Relaxed point defects in Cu2CdGeSe2S2 (C2)

Each is one defect in a periodic cell, named by the atoms that it adds and removes. Nearby atoms may have rearranged, and its site needn't be the most stable one. Unless it was free, the lattice is the bulk crystal's, which may come from another functional.

As in place of one Se atom (AsCd6Cu12Ge6S12Se11, charge -1), relaxed in r2SCAN:
48
Lattice="3.4938 -8.4394 5.0139 3.4938 8.4394 5.0139 -5.1067 0 10.0577" pbc="T T T"
S 0.585 1.316 1.992
Cu 1.156 -2.827 3.616
Cu 1.136 2.838 3.583
Se -0.53 -1.232 4.332
Cd 3.472 -5.623 5.023
Cd 3.488 -0.022 5.017
Cd 3.44 5.595 4.993
Se 1.489 -4.03 5.694
Se 1.474 1.564 5.681
Cu -0.259 0.002 6.406
S 4.055 -1.489 7
S -2.018 1.33 7.031
S 4.042 4.128 7.017
Ge 2.218 -8.33 7.504
Ge 2.207 2.894 7.528
Ge 2.258 -2.777 7.625
S 0.382 -1.491 7.994
S 0.377 4.133 8.056
Cu 4.675 -0.043 8.643
Cu -1.349 -2.824 8.672
Cu -1.383 2.79 8.654
As 3.064 -4.073 9.424
Se -3.111 -1.278 9.374
Se 2.968 1.557 9.367
Cd 1.056 -5.547 9.993
Cd 0.949 -0.055 10.01
Cd 0.976 5.616 10.055
Se -1.085 -4.083 10.732
Se 4.937 -1.268 10.728
Se -1.062 1.536 10.717
Cu 3.194 -2.854 11.42
Cu -2.793 -0.04 11.439
Cu 3.304 2.806 11.435
S 1.484 -1.483 12.074
S 1.542 4.133 12.065
Ge -0.346 -2.729 12.548
Ge -0.309 2.908 12.535
Ge -0.335 -8.347 12.557
S 3.871 1.317 13.048
S -2.162 4.107 13.028
S -2.182 -1.503 13.061
Cu 2.119 -0.004 13.675
Se 0.399 -4.069 14.381
Se 0.401 1.564 14.386
Se 2.43 -1.261 15.735
Cu 0.699 -2.832 16.454
Cu 0.696 2.791 16.463
S 1.314 1.312 18.079

As in place of one Se atom (AsCd6Cu12Ge6S12Se11, charge +1), loosely relaxed in r2SCAN:
48
Lattice="3.4938 -8.4394 5.0139 3.4938 8.4394 5.0139 -5.1067 0 10.0577" pbc="T T T"
S 0.507 1.309 1.925
Cu 1.476 2.48 3.532
Cu 1.224 -2.813 3.64
Se -0.549 -1.259 4.276
Cd 3.482 -0.12 5.004
Se 1.426 -4.044 5.707
Se 1.461 1.557 5.68
Cu -0.401 0.093 6.26
S 3.951 -1.559 7.095
S 4.075 4.135 7.052
S -2.037 1.327 7.245
Ge 2.196 2.933 7.524
Ge 2.033 -2.71 7.604
Ge -3.835 0.03 7.618
S 0.273 -1.34 7.899
S 0.385 4.186 8.025
Cu -1.386 -2.724 8.639
Cu 4.597 0.039 8.576
Cu -1.344 2.91 8.741
Se 2.905 1.579 9.347
Se -3.117 -1.298 9.478
As 2.182 -3.861 9.793
Cd 1.63 -6.356 9.874
Cd 0.904 -0.026 9.998
Cd 0.958 5.579 10.092
Se -0.287 -3.947 10.416
Se 4.963 -1.335 10.56
Se -1.063 1.583 10.738
Cu 3.216 2.821 11.409
Cu 3.237 -2.678 11.508
Cu -2.779 0.043 11.476
S 1.555 -1.28 12.148
S 1.49 4.13 12.119
Ge 5.694 -0.019 12.388
Ge -0.189 -2.639 12.498
Ge -0.343 2.893 12.587
S 3.89 1.24 12.903
S -2.137 -1.55 12.961
S -2.228 4.114 13.029
Cu 2.205 0.06 13.831
Se 0.41 -3.992 14.378
Se 0.396 1.546 14.438
Cd -1.625 -5.534 15.045
Cd -1.609 5.516 15.051
Se 2.428 -1.278 15.796
Cu 0.63 -2.797 16.475
Cu 0.351 2.482 16.572
S 1.332 1.29 18.149

As in place of one Se atom (AsCd12Cu24Ge12S24Se23, atomic moments summing to 0.8 μB), relaxed in r2SCAN:
96
Lattice="0.9405 8.4394 10.0427 -0.9405 8.4394 -10.0427 -12.0943 5.6263 0.0299" pbc="T T T"
Cu -4.644 11.246 -8.618
Cu -10.726 14.088 -8.591
S -6.423 12.556 -8.018
S -12.483 15.413 -7.982
Ge -2.237 8.55 -7.521
Ge -8.27 11.341 -7.515
S -4.077 9.763 -7.008
S -10.115 12.573 -7.014
Cu -5.824 8.43 -6.438
Cu -11.874 11.247 -6.416
Se -1.478 7.202 -5.7
Se -7.527 10.004 -5.679
Cd -3.412 11.34 -5.041
Cd -9.511 14.045 -5.004
Se -5.514 7.189 -4.343
Se -11.559 10.001 -4.326
Se -5.524 12.809 -4.34
Se -11.545 15.598 -4.293
Cu -1.209 8.438 -3.605
Cu -7.21 11.245 -3.59
Cu -1.16 14.058 -3.599
Cu -7.21 16.875 -3.589
S -2.932 4.118 -3.006
S -8.976 6.938 -2.992
S -2.958 9.766 -3.018
S -8.979 12.557 -2.988
S -2.942 15.371 -3.022
S -8.981 18.191 -2.994
Ge -4.78 8.53 -2.506
Ge -10.831 11.342 -2.492
Ge -4.789 14.142 -2.509
Ge -10.811 16.96 -2.475
S -0.582 6.942 -2.023
S -6.627 9.749 -1.996
S -0.559 12.561 -1.988
S -6.622 15.379 -1.998
Cu -2.332 5.613 -1.415
Cu -8.387 8.432 -1.401
Cu -2.336 11.245 -1.424
Cu -8.381 14.053 -1.404
Se -4.034 7.191 -0.674
Se -10.088 10.007 -0.654
Se -4.028 12.828 -0.666
Se -10.079 15.627 -0.643
Cd -0.022 2.815 0
Cd -6.036 5.596 0.012
Cd -0.011 8.414 -0.004
Cd -6.042 11.242 0.008
Cd -6.047 16.86 0.015
Cd -12.084 19.685 0.052
Se -2.019 4.39 0.682
Se -8.053 7.184 0.687
Se -2.015 10.01 0.666
Se -8.064 12.807 0.688
Se -2.01 15.637 0.677
Se -8.064 18.446 0.69
Cu -3.7 8.426 1.41
Cu -9.796 11.254 1.446
Cu -3.71 14.064 1.426
Cu -9.756 16.875 1.443
S -5.458 9.75 2.011
S -11.547 12.573 2.026
S -5.487 15.369 2.024
S -11.525 18.184 2.047
Ge -7.293 8.521 2.514
Ge -1.281 11.335 2.511
Ge -7.331 14.143 2.525
Ge -1.241 5.64 2.593
S -3.102 6.924 2.991
S -9.132 9.75 3.008
S -3.121 12.567 3.016
S -9.169 15.376 3.033
Cu -4.859 5.613 3.606
Cu -4.887 11.246 3.608
Cu -10.934 14.053 3.62
Cu -10.878 8.435 3.69
Se -0.54 10.005 4.348
As -0.416 4.35 4.428
Se -6.565 7.192 4.36
Se -6.59 12.814 4.365
Cd -2.566 8.409 4.989
Cd -8.615 11.23 5.032
Cd -2.552 14.052 5.03
Cd -8.603 16.864 5.039
Se -4.568 9.998 5.698
Se -10.621 12.819 5.718
Cu -0.221 11.245 6.438
Cu -6.266 14.061 6.454
Ge -3.832 11.33 7.535
Ge -9.879 14.158 7.559
S 0.373 9.754 8.033
S -5.674 12.559 8.039
Cu -1.391 8.423 8.613
Cu -7.442 11.246 8.638
Se -3.086 9.998 9.373
Se -9.135 12.831 9.401

Ag in place of one Cd atom (AgCd5Cu12Ge6S12Se12, charge -1), relaxed in r2SCAN:
48
Lattice="3.4938 -8.4394 5.0139 3.4938 8.4394 5.0139 -5.1067 0 10.0577" pbc="T T T"
S 0.575 1.312 2.023
Cu 1.205 -2.83 3.639
Cu 1.164 2.797 3.625
Se -0.533 -1.275 4.351
Se 1.505 -4.078 5.689
Se 1.484 1.553 5.697
Cu -0.242 -0.028 6.411
S 4.05 -1.493 7.045
S -1.992 1.31 7.036
S 4.073 4.13 7.029
Ge 2.258 -8.335 7.534
Ge 2.202 -2.739 7.499
Ge 2.233 2.899 7.531
S 0.377 -1.494 8.037
S 0.382 4.116 8.029
Cu -1.385 -2.825 8.648
Cu 4.691 -0.009 8.649
Cu -1.41 2.824 8.636
Se 2.954 -4.054 9.364
Se -3.095 -1.252 9.36
Se 2.967 1.564 9.375
Cd 0.947 -5.646 10.042
Cd 0.944 -0.014 10.042
Cd 0.944 5.596 10.042
Se -1.062 -4.059 10.722
Se 4.986 -1.254 10.724
Se -1.077 1.563 10.706
Cu 3.27 -2.828 11.439
Cu -2.799 -0.018 11.436
Cu 3.293 2.817 11.446
S 1.516 -1.489 12.05
S 1.504 4.119 12.058
Ge -0.365 -8.336 12.548
Ge -0.308 -2.738 12.58
Ge -0.342 2.896 12.551
S -2.156 -1.496 13.043
S 3.883 1.308 13.047
S -2.181 4.128 13.059
Cu 2.13 -0.023 13.677
Se 0.383 -4.073 14.396
Se 0.407 1.556 14.388
Ag -1.609 -5.702 15.075
Cd -1.607 -0.037 15.071
Cd -1.607 5.609 15.071
Se 2.424 -1.276 15.735
Cu 0.682 -2.835 16.447
Cu 0.719 2.793 16.461
S 1.322 1.314 18.066

Ag in place of one Cd atom (AgCd5Cu12Ge6S12Se12, charge -3), loosely relaxed in r2SCAN:
48
Lattice="3.4938 -8.4394 5.0139 3.4938 8.4394 5.0139 -5.1067 0 10.0577" pbc="T T T"
S 0.519 1.278 2.012
Ge -1.258 0.028 2.528
Cu 1.259 -2.788 3.628
Cu 1.181 2.73 3.638
Se -0.588 -1.357 4.362
Ag 3.264 -5.79 5.059
Cd 3.463 0.035 5.063
Se 1.39 -4.051 5.697
Se 1.456 1.529 5.705
Cu -0.255 -0.037 6.392
S 4.512 4.22 6.941
S 4.031 -1.504 7.037
S -2.014 1.261 7.079
Ge 2.18 -2.745 7.495
Ge 2.225 3.218 7.561
S 0.357 -1.494 8.039
S -0.089 4.188 8.09
Cu -1.401 -2.831 8.636
Cu 4.679 -0.037 8.656
Cu -1.708 2.798 8.7
Se 3.019 -4.032 9.345
Se -3.11 -1.28 9.37
Se 2.967 1.494 9.398
Cd 0.935 0.042 10.01
Cd 0.842 5.49 9.96
Cd 1.113 -5.688 10.064
Se -0.862 -4.05 10.671
Se 4.994 -1.335 10.72
Se -1.128 1.567 10.714
Cu 3.176 -2.788 11.435
Cu -2.82 -0.017 11.433
Cu 3.251 2.735 11.44
S 1.447 -1.421 12.043
S 1.489 4.105 12.052
Ge -0.327 -2.717 12.59
Ge -0.354 2.886 12.555
S -2.121 -1.417 13.065
S 3.91 1.293 13.091
S -2.194 4.114 13.055
Cu 2.124 -0.015 13.677
Se 0.103 -4.086 14.449
Se 0.426 1.56 14.393
Cd -1.554 5.51 15.14
Se 2.395 -1.309 15.722
Cu 0.656 -2.857 16.438
Cu 0.986 2.762 16.421
Ge 3.113 0.043 17.559
S 1.315 1.26 18.041

Ag in place of one Cd atom (AgCd5Cu12Ge6S12Se12, atomic moments summing to 0.9 μB), relaxed in r2SCAN:
48
Lattice="3.4938 -8.4394 5.0139 3.4938 8.4394 5.0139 -5.1067 0 10.0577" pbc="T T T"
S 0.575 1.311 2.012
Cu 1.198 -2.827 3.648
Cu 1.15 2.81 3.606
Se -0.53 -1.271 4.361
Ag 3.496 -5.693 5.018
Se 1.515 -4.084 5.682
Se 1.487 1.566 5.683
Cu -0.224 -0.008 6.418
S 4.054 -1.495 7.042
S -1.995 1.305 7.038
S 4.065 4.127 7.039
Ge 2.262 -8.348 7.53
Ge 2.21 -2.745 7.505
Ge 2.226 2.889 7.531
S 0.377 -1.5 8.027
S 0.376 4.119 8.029
Cu -1.396 -2.811 8.643
Cu 4.677 -0.002 8.642
Cu -1.412 2.825 8.636
Se 2.954 -4.053 9.375
Se -3.102 -1.253 9.371
Se 2.959 1.56 9.379
Cd 0.946 -5.65 10.041
Cd 0.945 -0.03 10.042
Cd 0.944 5.592 10.044
Se -1.064 -4.058 10.71
Se 4.991 -1.255 10.713
Se -1.069 1.561 10.703
Cu 3.28 -2.814 11.444
Cu -2.783 -0.01 11.442
Cu 3.301 2.822 11.444
S 1.513 -1.495 12.061
S 1.515 4.119 12.059
Ge -0.368 -8.348 12.55
Ge -0.318 -2.747 12.574
Ge -0.334 2.888 12.552
S -2.16 -1.497 13.047
S 3.888 1.304 13.045
S -2.174 4.122 13.05
Cu 2.114 -0.004 13.672
Se 0.373 -4.084 14.4
Se 0.405 1.567 14.403
Cd -1.608 -0.033 15.072
Cd -1.609 5.589 15.071
Se 2.419 -1.275 15.725
Cu 0.688 -2.838 16.438
Cu 0.733 2.806 16.48
S 1.323 1.314 18.076

P in place of one S atom (Cd6Cu12Ge6PS11Se12, charge -1), relaxed in r2SCAN:
48
Lattice="3.4938 -8.4394 5.0139 3.4938 8.4394 5.0139 -5.1067 0 10.0577" pbc="T T T"
P 0.683 1.34 2.043
Cu 1.162 -2.793 3.616
Cu 1.153 2.835 3.609
Se -0.581 -1.265 4.353
Cd 3.456 -0.026 4.984
Cd 3.498 5.647 5.029
Cd 3.494 -5.749 5.106
Se 1.475 -4.049 5.673
Se 1.473 1.585 5.68
Cu -0.23 -0.009 6.4
S 4.047 -1.49 7.011
S -1.998 1.318 7.027
S 4.052 4.138 7.03
Ge 2.309 -8.272 7.504
Ge 2.218 -2.732 7.518
Ge 2.224 2.887 7.532
S 0.391 -1.485 8.023
S 0.375 4.108 8.033
Cu -1.358 -2.837 8.616
Cu 4.69 -0.035 8.644
Cu -1.388 2.788 8.653
Se -3.059 -1.263 9.348
Se 2.956 -4.033 9.389
Se 2.99 1.559 9.373
Cd 0.953 -5.664 9.996
Cd 0.978 -0.026 10.042
Cd 0.931 5.6 10.035
Se -1.067 -4.078 10.697
Se 4.977 -1.25 10.73
Se -1.045 1.54 10.709
Cu -2.814 -0.036 11.431
Cu 3.288 2.8 11.447
Cu 3.282 -2.804 11.475
S 1.504 4.111 12.04
S 1.498 -1.508 12.061
Ge -0.344 -8.354 12.54
Ge -0.346 2.901 12.545
Ge -0.332 -2.755 12.558
S -2.162 -1.517 13.028
S 3.859 1.287 13.039
S -2.155 4.159 13.069
Cu 2.094 -0.016 13.659
Se 0.38 -4.098 14.389
Se 0.378 1.557 14.385
Se 2.403 -1.262 15.721
Cu 0.688 -2.842 16.446
Cu 0.69 2.809 16.445
S 1.314 1.313 18.037

P in place of one S atom (Cd6Cu12Ge6PS11Se12, charge +1), loosely relaxed in r2SCAN:
48
Lattice="3.4938 -8.4394 5.0139 3.4938 8.4394 5.0139 -5.1067 0 10.0577" pbc="T T T"
Cu 0.983 -2.515 3.108
Cu 1.07 2.937 3.776
Se -0.512 -1.101 4.251
Cd 3.468 -0.048 5.056
Cd 3.441 5.623 5.062
Se 1.472 1.546 5.7
Se 1.924 -4.7 6.134
Cu -0.202 -0.042 6.431
P 3.488 -6.29 7.02
S -1.98 1.265 7.008
S 4.069 4.083 7.021
S 4.026 -1.55 7.056
Ge 2.083 -8.125 7.493
Ge 2.211 2.894 7.538
Ge 2.278 -2.836 7.7
S 0.376 -1.618 7.939
S 0.396 4.128 8.058
Cu -1.455 2.841 8.534
Cu 4.629 -0.015 8.627
Cu -1.399 -2.852 8.669
Se -3.125 -1.291 9.335
Se 2.954 1.571 9.383
Se 2.962 -3.94 9.674
Cd 0.907 -0.025 9.914
Cd 0.951 -5.649 10.027
Cd 1.057 5.625 10.005
Se -1.069 1.66 10.645
Se -1.093 -4.102 10.712
Se 4.966 -1.164 10.731
Cu -2.265 -0.216 11.238
Cu 3.207 2.745 11.527
Cu 3.315 -2.642 11.667
S 1.431 -1.429 11.997
S 1.508 4.137 12.05
Ge -0.338 -2.723 12.494
Ge -0.339 2.907 12.573
S -2.166 -1.474 13.044
S -2.176 4.119 13.119
S 3.651 1.245 13.173
Cu 1.941 -0.128 13.745
Se 0.474 -3.942 14.363
Se 0.343 1.548 14.407
Cd -0.894 -6.1 14.713
Se 2.421 -1.41 15.702
Cu 0.711 2.773 16.45
Cu 0.666 -2.87 16.556
Ge 3.176 -0.011 17.444
S 1.325 1.196 17.937

P in place of one S atom (Cd6Cu12Ge6PS11Se12, atomic moments summing to 0.8 μB), relaxed in r2SCAN:
48
Lattice="3.4938 -8.4394 5.0139 3.4938 8.4394 5.0139 -5.1067 0 10.0577" pbc="T T T"
P 0.668 1.36 2.029
Cu 1.154 -2.784 3.6
Cu 1.192 2.827 3.614
Se -0.575 -1.265 4.355
Cd 3.473 -0.03 5.002
Cd 3.49 5.624 5.04
Cd 3.483 -5.732 5.073
Se 1.482 -4.05 5.656
Se 1.473 1.567 5.693
Cu -0.236 -0.019 6.411
S 4.044 -1.495 7.026
S -1.995 1.312 7.04
S 4.059 4.126 7.032
Ge 2.301 -8.314 7.496
Ge 2.209 -2.737 7.506
Ge 2.225 2.886 7.535
S 0.374 -1.5 8.034
S 0.373 4.109 8.023
Cu -1.401 -2.813 8.649
Cu 4.672 -0.02 8.644
Cu -1.406 2.812 8.644
Se 2.948 -4.072 9.358
Se -3.09 -1.233 9.387
Se 2.974 1.564 9.382
Cd 0.942 -5.69 10.008
Cd 0.973 -0.034 10.039
Cd 0.928 5.596 10.031
Se -1.063 -4.084 10.7
Se 4.972 -1.261 10.713
Se -1.036 1.573 10.698
Cu 3.279 -2.832 11.432
Cu -2.757 0.012 11.455
Cu 3.296 2.818 11.452
S 1.511 -1.517 12.05
S 1.513 4.127 12.056
Ge -0.349 -8.347 12.537
Ge -0.323 -2.757 12.548
Ge -0.327 2.901 12.558
S -2.157 -1.514 13.037
S 3.874 1.285 13.025
S -2.143 4.163 13.06
Cu 2.103 -0.016 13.651
Se 0.371 -4.085 14.389
Se 0.394 1.554 14.39
Se 2.404 -1.264 15.726
Cu 0.683 -2.835 16.445
Cu 0.702 2.809 16.449
S 1.306 1.309 18.041

Fe in place of one Ge atom (Cd6Cu12FeGe5S12Se12, charge -2, atomic moments summing to 3.7 μB), loosely relaxed in r2SCAN:
48
Lattice="3.4938 -8.4394 5.0139 3.4938 8.4394 5.0139 -5.1067 0 10.0577" pbc="T T T"
S 0.635 1.325 2.009
Cu 1.195 2.807 3.602
Cu 1.146 -2.802 3.66
Se -0.532 -1.243 4.379
Cd 3.414 -0.035 4.996
Cd 3.404 5.646 5.022
Cd 3.543 -5.708 5.086
Se 1.498 -4.097 5.694
Se 1.444 1.568 5.701
Cu -0.254 -0.049 6.435
S 4.033 -1.497 7.002
S 4.055 4.148 7.035
S -1.991 1.322 7.051
Fe 2.22 -8.283 7.532
Ge 2.22 -2.761 7.53
Ge 2.219 2.909 7.527
S 0.385 4.149 8.027
S 0.403 -1.502 8.06
Cu 4.688 -0.045 8.63
Cu -1.361 2.823 8.642
Cu -1.376 -2.813 8.652
Se 2.935 -4.096 9.368
Se -3.094 -1.261 9.381
Se 2.993 1.574 9.358
Cd 0.891 -5.709 9.969
Cd 1.038 5.65 10.038
Cd 1.022 -0.033 10.062
Se -1.069 -4.074 10.724
Se 4.978 -1.244 10.682
Se -1.005 1.547 10.701
Cu 3.293 -2.803 11.401
Cu -2.755 0.005 11.445
Cu 3.237 2.808 11.46
S 1.516 -1.515 12.08
S 1.483 4.142 12.068
Ge -0.333 -8.355 12.558
Ge -0.334 -2.733 12.559
Ge -0.336 2.895 12.558
S -2.186 -1.515 13.036
S 3.801 1.321 13.047
S -2.156 4.14 13.049
Cu 2.08 0.007 13.67
Se 0.4 -4.071 14.394
Se 0.335 1.547 14.415
Se 2.427 -1.261 15.736
Cu 0.703 -2.813 16.465
Cu 0.688 2.815 16.472
S 1.32 1.318 18.064

Fe in place of one Ge atom (Cd6Cu12FeGe5S12Se12, atomic moments summing to 3.7 μB), loosely relaxed in r2SCAN:
48
Lattice="3.4938 -8.4394 5.0139 3.4938 8.4394 5.0139 -5.1067 0 10.0577" pbc="T T T"
S 0.597 1.317 2.033
Cu 1.205 2.821 3.588
Cu 1.154 -2.811 3.654
Se -0.536 -1.25 4.36
Cd 3.465 -0.042 5.005
Cd 3.44 5.625 5.027
Cd 3.514 -5.698 5.06
Se 1.489 -4.094 5.696
Se 1.478 1.562 5.685
Cu -0.228 -0.028 6.418
S 4.045 -1.501 7.018
S -1.989 1.309 7.043
S 4.049 4.139 7.036
Fe 2.22 -8.319 7.533
Ge 2.219 -2.749 7.531
Ge 2.219 2.887 7.529
S 0.389 -1.504 8.043
S 0.388 4.138 8.022
Cu 4.662 -0.024 8.644
Cu -1.37 2.823 8.63
Cu -1.393 -2.801 8.671
Se 2.948 -4.092 9.366
Se -3.104 -1.252 9.399
Se 2.961 1.566 9.375
Cd 0.924 -5.697 9.993
Cd 0.998 5.624 10.03
Cd 0.974 -0.04 10.052
Se -1.061 -4.084 10.719
Se 4.978 -1.245 10.702
Se -1.037 1.565 10.703
Cu 3.285 -2.807 11.407
Cu -2.756 0.03 11.46
Cu 3.229 2.823 11.476
S 1.512 -1.512 12.075
S 1.484 4.156 12.07
Ge -0.334 -8.365 12.558
Ge -0.334 -2.751 12.558
Ge -0.334 2.896 12.559
S -2.184 -1.513 13.039
S 3.838 1.314 13.023
S -2.155 4.154 13.048
Cu 2.084 0.03 13.656
Se 0.392 -4.082 14.399
Se 0.37 1.563 14.414
Se 2.435 -1.254 15.719
Cu 0.716 -2.804 16.449
Cu 0.697 2.82 16.485
S 1.318 1.306 18.07

Fe in place of one Ge atom (Cd6Cu12FeGe5S12Se12, charge +2, atomic moments summing to 1.9 μB), loosely relaxed in r2SCAN:
48
Lattice="3.4938 -8.4394 5.0139 3.4938 8.4394 5.0139 -5.1067 0 10.0577" pbc="T T T"
S 0.567 1.301 2.015
Cu 1.196 2.794 3.581
Cu 1.163 -2.819 3.662
Se -0.529 -1.244 4.329
Cd 3.497 -0.041 5.021
Cd 3.448 5.61 4.993
Se 1.481 -4.092 5.701
Se 1.483 1.559 5.681
Cu -0.244 -0.033 6.396
S 4.064 -1.502 7.043
S -1.987 1.309 7.047
S 4.038 4.152 7.033
Fe 2.22 -8.311 7.537
Ge 2.22 -2.731 7.529
Ge 2.219 2.887 7.53
S 0.37 -1.51 8.017
S 0.401 4.153 8.026
Cu -1.352 2.831 8.629
Cu -1.399 -2.807 8.676
Cu 4.674 -0.029 8.672
Se 2.959 -4.086 9.359
Se -3.112 -1.256 9.4
Se 2.954 1.562 9.381
Cd 0.92 -5.667 10.038
Cd 0.944 -0.043 10.034
Cd 0.988 5.615 10.062
Se -1.077 -4.071 10.723
Se 4.978 -1.239 10.736
Se -1.053 1.562 10.697
Cu 3.28 -2.81 11.401
Cu -2.768 0.036 11.46
Cu 3.237 2.801 11.483
S 1.503 -1.502 12.062
S 1.491 4.141 12.082
Ge -0.336 -8.367 12.558
Ge -0.336 -2.748 12.559
Ge -0.335 2.878 12.556
S 3.87 1.303 13.042
S -2.163 4.137 13.031
S -2.175 -1.502 13.053
Cu 2.098 0.034 13.655
Se 0.407 -4.07 14.395
Se 0.386 1.563 14.415
Cd -1.587 -5.671 15.075
Se 2.441 -1.257 15.716
Cu 0.72 -2.806 16.444
Cu 0.679 2.827 16.484
S 1.314 1.306 18.068

Fe in place of one Ge atom (Cd6Cu12FeGe5S12Se12, charge -4, atomic moments summing to 3.7 μB), relaxed in r2SCAN:
48
Lattice="3.4938 -8.4394 5.0139 3.4938 8.4394 5.0139 -5.1067 0 10.0577" pbc="T T T"
S 0.614 1.301 2
Cu 1.154 2.78 3.614
Cu 1.182 -2.769 3.664
Se -0.564 -1.269 4.354
Cd 3.415 0.008 5.011
Cd 3.412 5.562 5.027
Se 1.532 -4.099 5.683
Se 1.401 1.53 5.656
Cu -0.268 -0.06 6.401
S 4.021 -1.473 7.008
S -2.008 1.304 7.01
S 4.225 4.208 7.019
Fe 2.219 -8.319 7.531
Ge 2.218 -2.747 7.528
Ge 2.218 2.991 7.523
S 0.213 4.209 8.046
S 0.422 -1.465 8.058
Cu -1.428 2.789 8.627
Cu -1.35 -2.765 8.651
Cu 4.696 -0.057 8.663
Se 2.901 -4.098 9.374
Se -3.129 -1.294 9.371
Se 3.032 1.54 9.398
Cd 0.868 -5.708 9.958
Cd 1.027 5.566 10.033
Cd 1.03 0.011 10.06
Se -1.053 1.473 10.592
Se -1.051 -4.041 10.715
Se 5.002 -1.272 10.705
Cu 3.258 -2.776 11.394
Cu -2.772 -0.005 11.425
Cu 3.28 2.782 11.447
S 1.51 -1.475 12.083
S 1.619 4.19 12.064
Ge -0.336 -8.373 12.555
Ge -0.336 -2.698 12.556
Ge -0.333 2.902 12.553
S -2.178 -1.47 13.04
S 3.82 1.297 13.053
S -2.287 4.18 13.055
Cu 2.094 0.003 13.691
Se 0.38 -4.041 14.398
Se 0.379 1.486 14.523
Cd -1.543 -5.704 15.154
Se 2.457 -1.298 15.74
Cu 0.689 -2.776 16.467
Cu 0.768 2.789 16.499
S 1.334 1.299 18.11

Fe in place of one Ge atom (Cd6Cu12FeGe5S12Se12, charge -3, atomic moments summing to 4.4 μB), relaxed in r2SCAN:
48
Lattice="3.4938 -8.4394 5.0139 3.4938 8.4394 5.0139 -5.1067 0 10.0577" pbc="T T T"
S 0.65 1.314 2.018
Cu 1.151 2.799 3.631
Cu 1.151 -2.799 3.657
Se -0.526 -1.221 4.345
Cd 3.414 -0.028 4.994
Cd 3.365 5.613 5.007
Se 1.56 -4.106 5.681
Se 1.416 1.567 5.707
Cu -0.271 -0.059 6.417
S 4.02 -1.48 7.003
S -2.014 1.312 7.009
S 4.06 4.148 7.039
Fe 2.218 -8.255 7.528
Ge 2.219 -2.751 7.529
Ge 2.22 2.91 7.527
S 0.381 4.146 8.024
S 0.42 -1.476 8.063
Cu 4.695 -0.055 8.648
Cu -1.359 2.793 8.615
Cu -1.357 -2.767 8.656
Se 2.877 -4.11 9.374
Se -3.135 -1.289 9.377
Se 3.018 1.579 9.356
Cd 0.826 -5.704 9.96
Cd 1.074 5.621 10.05
Cd 1.026 -0.023 10.071
Se -1.027 1.479 10.603
Se -1.114 -4.05 10.73
Se 4.968 -1.228 10.713
Cu 3.287 -2.808 11.401
Cu -2.76 -0.009 11.425
Cu 3.291 2.813 11.438
S 1.531 -1.515 12.093
S 1.616 4.203 12.054
Ge -0.338 -8.373 12.554
Ge -0.332 -2.721 12.556
Ge -0.332 2.922 12.553
S -2.195 -1.515 13.025
S 3.784 1.312 13.037
S -2.285 4.189 13.064
Cu 2.08 0 13.69
Se 0.445 -4.046 14.385
Se 0.349 1.486 14.509
Cd -1.496 -5.7 15.153
Se 2.461 -1.294 15.733
Cu 0.694 -2.774 16.467
Cu 0.692 2.788 16.505
S 1.338 1.309 18.112

Fe in place of one Ge atom (Cd6Cu12FeGe5S12Se12, charge -1, atomic moments summing to 4.6 μB), loosely relaxed in r2SCAN:
48
Lattice="3.4938 -8.4394 5.0139 3.4938 8.4394 5.0139 -5.1067 0 10.0577" pbc="T T T"
S 0.607 1.318 2.025
Cu 1.198 2.809 3.606
Cu 1.159 -2.815 3.651
Se -0.531 -1.254 4.36
Cd 3.442 -0.03 4.998
Cd 3.443 5.641 5.017
Cd 3.52 -5.695 5.068
Se 1.491 -4.091 5.699
Se 1.459 1.563 5.7
Cu -0.25 -0.045 6.427
S 4.042 -1.497 7.008
S -1.991 1.317 7.045
S 4.05 4.146 7.027
Fe 2.22 -8.311 7.532
Ge 2.22 -2.744 7.531
Ge 2.22 2.904 7.529
S 0.388 4.144 8.031
S 0.395 -1.501 8.053
Cu 4.681 -0.039 8.634
Cu -1.363 2.818 8.639
Cu -1.377 -2.815 8.661
Se 2.944 -4.089 9.363
Se -3.09 -1.253 9.386
Se 2.978 1.568 9.361
Cd 0.916 -5.694 9.988
Cd 0.995 5.643 10.039
Cd 0.998 -0.03 10.06
Se -1.065 -4.081 10.723
Se 4.975 -1.249 10.7
Se -1.024 1.558 10.707
Cu 3.281 -2.814 11.41
Cu -2.762 0.015 11.453
Cu 3.232 2.811 11.458
S 1.512 -1.513 12.078
S 1.487 4.151 12.064
Ge -0.334 -8.356 12.558
Ge -0.334 -2.742 12.558
Ge -0.335 2.903 12.558
S -2.181 -1.513 13.038
S 3.829 1.316 13.032
S -2.16 4.147 13.052
Cu 2.09 0.014 13.664
Se 0.395 -4.08 14.395
Se 0.357 1.558 14.409
Se 2.422 -1.253 15.732
Cu 0.704 -2.817 16.456
Cu 0.689 2.813 16.476
S 1.321 1.315 18.07

Fe in place of one Ge atom (Cd6Cu12FeGe5S12Se12, charge +1, atomic moments summing to 2.8 μB), loosely relaxed in r2SCAN:
48
Lattice="3.4938 -8.4394 5.0139 3.4938 8.4394 5.0139 -5.1067 0 10.0577" pbc="T T T"
S 0.583 1.293 2.026
Cu 1.204 2.797 3.58
Cu 1.154 -2.809 3.661
Se -0.525 -1.228 4.354
Cd 3.505 -5.691 5.047
Cd 3.474 -0.042 5.005
Cd 3.435 5.631 5.005
Se 1.476 -4.088 5.702
Se 1.48 1.566 5.686
Cu -0.225 -0.027 6.419
S 4.053 -1.505 7.016
S -1.986 1.31 7.046
S 4.039 4.157 7.031
Fe 2.22 -8.324 7.531
Ge 2.218 -2.734 7.531
Ge 2.218 2.891 7.531
S 0.38 -1.505 8.043
S 0.399 4.158 8.027
Cu 4.656 -0.023 8.64
Cu -1.353 2.836 8.627
Cu -1.403 -2.809 8.674
Se 2.958 -4.087 9.355
Se -3.109 -1.255 9.398
Se 2.958 1.565 9.376
Cd 0.934 -5.69 10.01
Cd 0.964 -0.043 10.055
Cd 1 5.634 10.05
Se -1.064 -4.089 10.718
Se 4.973 -1.226 10.705
Se -1.044 1.563 10.698
Cu 3.285 -2.803 11.399
Cu -2.758 0.032 11.456
Cu 3.231 2.801 11.484
S 1.509 -1.513 12.079
S 1.491 4.143 12.074
Ge -0.334 -8.362 12.559
Ge -0.333 -2.762 12.558
Ge -0.336 2.886 12.559
S -2.177 -1.514 13.038
S 3.854 1.291 13.032
S -2.162 4.141 13.042
Cu 2.086 0.034 13.661
Se 0.395 -4.088 14.399
Se 0.375 1.563 14.418
Se 2.437 -1.255 15.719
Cu 0.727 -2.811 16.446
Cu 0.682 2.833 16.49
S 1.314 1.307 18.071
